Relaxed crystal structures

ZnF2 (Pbcn), relaxed in r2SCAN:
{"group": "Pbcn", "cell": {"a": 4.675, "b": 5.659, "c": 5.138}, "sites": [["Zn", "4c", 0, 0.162, 0.25], ["F", "8d", 0.2315, 0.1121, 0.5804]]}

YbBr2 (Pbcn), relaxed in r2SCAN:
{"group": "Pbcn", "cell": {"a": 6.608, "b": 8.158, "c": 7.269}, "sites": [["Yb", "4c", 0, 0.1431, 0.25], ["Br", "8d", 0.2433, 0.1126, 0.5792]]}

YbBr2 (Pnnm), relaxed in r2SCAN:
{"group": "Pnnm", "cell": {"a": 6.588, "b": 6.959, "c": 4.295}, "sites": [["Yb", "2a", 0, 0, 0], ["Br", "4g", 0.2606, 0.3377, 0]]}
